Relaxed structures: Pm-3m HfIr3(111) on Fm-3m Ar(111)

3 cells of HfIr3(111) on 7 of Ar(111), with [11-2] along [2-31]; the film is strained by +0.7% and +0.7% in the plane and −0.1% along its normal. The learned potential PET-MAD placed the film on the substrate, for up to three pairs of terminations. DFT then relaxed up to 6 Å on each side of the interface, with the rest of the substrate held and the rest of the film rigid, and the same atoms of each slab alone.

The interface (49 Ar, 18 Hf and 54 Ir atoms), relaxed in r2SCAN+rVV10:
121
Lattice="-1.8302 9.5098 0 -7.3206 -6.3399 0 0 0 48" pbc="T T F"
Ar -5.524 -3.183 7.353
Ar -7.355 -0.013 7.353
Ar -3.694 -0.013 7.353
Ar -0.034 -0.013 7.353
Ar -5.524 3.157 7.353
Ar -1.864 3.157 7.353
Ar -3.694 6.327 7.353
Ar -7.363 -2.132 10.441
Ar -3.703 -2.132 10.441
Ar -5.533 1.038 10.441
Ar -1.873 1.038 10.441
Ar -7.363 4.208 10.441
Ar -3.703 4.208 10.441
Ar -1.873 7.378 10.441
Ar -7.321 -4.227 13.581
Ar -5.49 -1.057 13.581
Ar -1.83 -1.057 13.581
Ar -7.321 2.113 13.581
Ar -3.66 2.113 13.581
Ar -5.49 5.283 13.581
Ar -1.83 5.283 13.581
Ar -5.49 -3.17 16.57
Ar -7.321 0 16.57
Ar -3.66 0 16.57
Ar 0 0 16.57
Ar -5.49 3.17 16.57
Ar -1.83 3.17 16.57
Ar -3.66 6.34 16.57
Ar -7.321 -2.113 19.558
Ar -3.66 -2.113 19.558
Ar -5.49 1.057 19.558
Ar -1.83 1.057 19.558
Ar -7.321 4.227 19.558
Ar -3.66 4.227 19.558
Ar -1.83 7.396 19.558
Ar -7.123 -4.105 22.723
Ar -5.313 -0.968 22.736
Ar -1.652 -0.928 22.659
Ar -7.144 2.211 22.703
Ar -3.477 2.221 22.685
Ar -5.331 5.385 22.709
Ar -1.634 5.381 22.665
Ar -8.936 3.321 25.743
Ar -3.452 6.515 25.691
Ar -7.129 0.097 25.775
Ar -3.432 0.126 25.807
Ar -5.267 3.298 25.772
Ar -1.619 3.314 25.768
Ar -5.246 -3.027 25.987
Ir -7.836 -3.369 29.444
Hf -5.088 -2.833 29.403
Ir -6.915 -0.713 29.441
Ir -4.205 -0.178 29.446
Ir -1.425 0.345 29.444
Hf -8.749 1.393 29.416
Ir -6.005 1.917 29.444
Hf -3.258 2.452 29.414
Ir -7.866 4.045 29.448
Ir -5.082 4.571 29.443
Ir -2.376 5.103 29.448
Ir -4.174 7.199 29.442
Ir -6.608 -2.305 31.62
Ir -3.893 -1.788 31.619
Ir -8.455 -0.166 31.623
Hf -5.707 0.341 31.648
Ir -2.965 0.891 31.623
Ir -7.552 2.439 31.623
Ir -4.778 2.978 31.624
Ir -2.062 3.496 31.623
Ir -6.626 5.118 31.619
Hf -3.878 5.625 31.65
Ir -2.949 8.261 31.624
Hf -7.538 -4.942 31.651
Ir -6.319 -3.879 33.891
Hf -8.152 -1.77 33.902
Ir -5.407 -1.247 33.891
Hf -2.663 -0.714 33.902
Ir -7.24 0.872 33.896
Ir -4.489 1.403 33.892
Ir -1.75 1.929 33.896
Ir -9.068 2.979 33.892
Hf -6.323 3.514 33.902
Ir -3.577 4.036 33.892
Ir -5.411 6.155 33.895
Ir -2.659 6.686 33.892
Ir -7.851 -3.356 36.159
Hf -5.106 -2.826 36.159
Ir -6.935 -0.712 36.158
Ir -4.19 -0.184 36.159
Ir -1.444 0.345 36.158
Hf -8.766 1.401 36.159
Ir -6.021 1.928 36.159
Hf -3.276 2.457 36.159
Ir -7.851 4.042 36.159
Ir -5.104 4.571 36.158
Ir -2.36 5.099 36.159
Ir -4.191 7.211 36.159
Hf -7.55 -4.937 38.44
Ir -6.634 -2.297 38.425
Ir -3.883 -1.766 38.425
Ir -8.46 -0.19 38.426
Hf -5.72 0.346 38.44
Ir -2.97 0.866 38.426
Ir -7.543 2.46 38.425
Ir -4.803 2.986 38.425
Ir -2.053 3.517 38.425
Ir -6.63 5.093 38.426
Hf -3.89 5.629 38.44
Ir -2.973 8.269 38.425
Ir -6.326 -3.887 40.633
Hf -8.158 -1.773 40.604
Ir -5.411 -1.246 40.632
Hf -2.667 -0.716 40.604
Ir -7.235 0.865 40.634
Ir -4.495 1.396 40.633
Ir -1.745 1.922 40.634
Ir -9.071 2.981 40.632
Hf -6.327 3.511 40.604
Ir -3.581 4.037 40.632
Ir -5.405 6.148 40.634
Ir -2.665 6.679 40.633

The strained slab of Pm-3m HfIr3(111) alone (18 Hf and 54 Ir atoms), relaxed in r2SCAN+rVV10:
72
Lattice="-1.8302 9.5098 0 -7.3206 -6.3399 0 0 0 25.6" pbc="T T F"
Ir -7.831 -3.369 7.219
Hf -5.084 -2.833 7.185
Ir -6.912 -0.714 7.219
Ir -4.201 -0.18 7.224
Ir -1.421 0.343 7.219
Hf -8.744 1.394 7.185
Ir -6.001 1.914 7.219
Hf -3.254 2.451 7.185
Ir -7.861 4.046 7.224
Ir -5.082 4.57 7.219
Ir -2.371 5.103 7.224
Ir -4.171 7.197 7.219
Hf -7.534 -4.944 9.423
Ir -6.604 -2.307 9.398
Ir -3.889 -1.79 9.397
Ir -8.451 -0.166 9.397
Hf -5.704 0.34 9.423
Ir -2.961 0.891 9.397
Ir -7.55 2.437 9.397
Ir -4.774 2.976 9.398
Ir -2.059 3.494 9.397
Ir -6.621 5.118 9.397
Hf -3.873 5.623 9.423
Ir -2.943 8.259 9.398
Ir -6.316 -3.881 11.667
Hf -8.149 -1.771 11.675
Ir -5.404 -1.248 11.667
Hf -2.659 -0.715 11.675
Ir -7.237 0.871 11.672
Ir -4.485 1.402 11.667
Ir -1.746 1.928 11.672
Ir -9.064 2.978 11.667
Hf -6.319 3.512 11.675
Ir -3.573 4.035 11.667
Ir -5.407 6.154 11.672
Ir -2.655 6.686 11.667
Ir -7.847 -3.357 13.934
Hf -5.101 -2.827 13.934
Ir -6.93 -0.713 13.934
Ir -4.186 -0.185 13.934
Ir -1.44 0.344 13.934
Hf -8.761 1.399 13.934
Ir -6.017 1.926 13.934
Hf -3.271 2.456 13.934
Ir -7.846 4.041 13.934
Ir -5.1 4.57 13.934
Ir -2.356 5.098 13.934
Ir -4.187 7.21 13.934
Hf -7.546 -4.939 16.215
Ir -6.629 -2.299 16.2
Ir -3.878 -1.767 16.2
Ir -8.456 -0.192 16.201
Hf -5.716 0.344 16.215
Ir -2.965 0.865 16.201
Ir -7.539 2.459 16.2
Ir -4.799 2.985 16.2
Ir -2.048 3.516 16.2
Ir -6.626 5.092 16.201
Hf -3.885 5.628 16.215
Ir -2.969 8.268 16.2
Ir -6.321 -3.888 18.408
Hf -8.153 -1.774 18.379
Ir -5.407 -1.247 18.407
Hf -2.663 -0.717 18.379
Ir -7.231 0.864 18.409
Ir -4.491 1.395 18.408
Ir -1.74 1.921 18.409
Ir -9.067 2.979 18.407
Hf -6.323 3.51 18.379
Ir -3.576 4.036 18.407
Ir -5.401 6.147 18.409
Ir -2.661 6.678 18.408
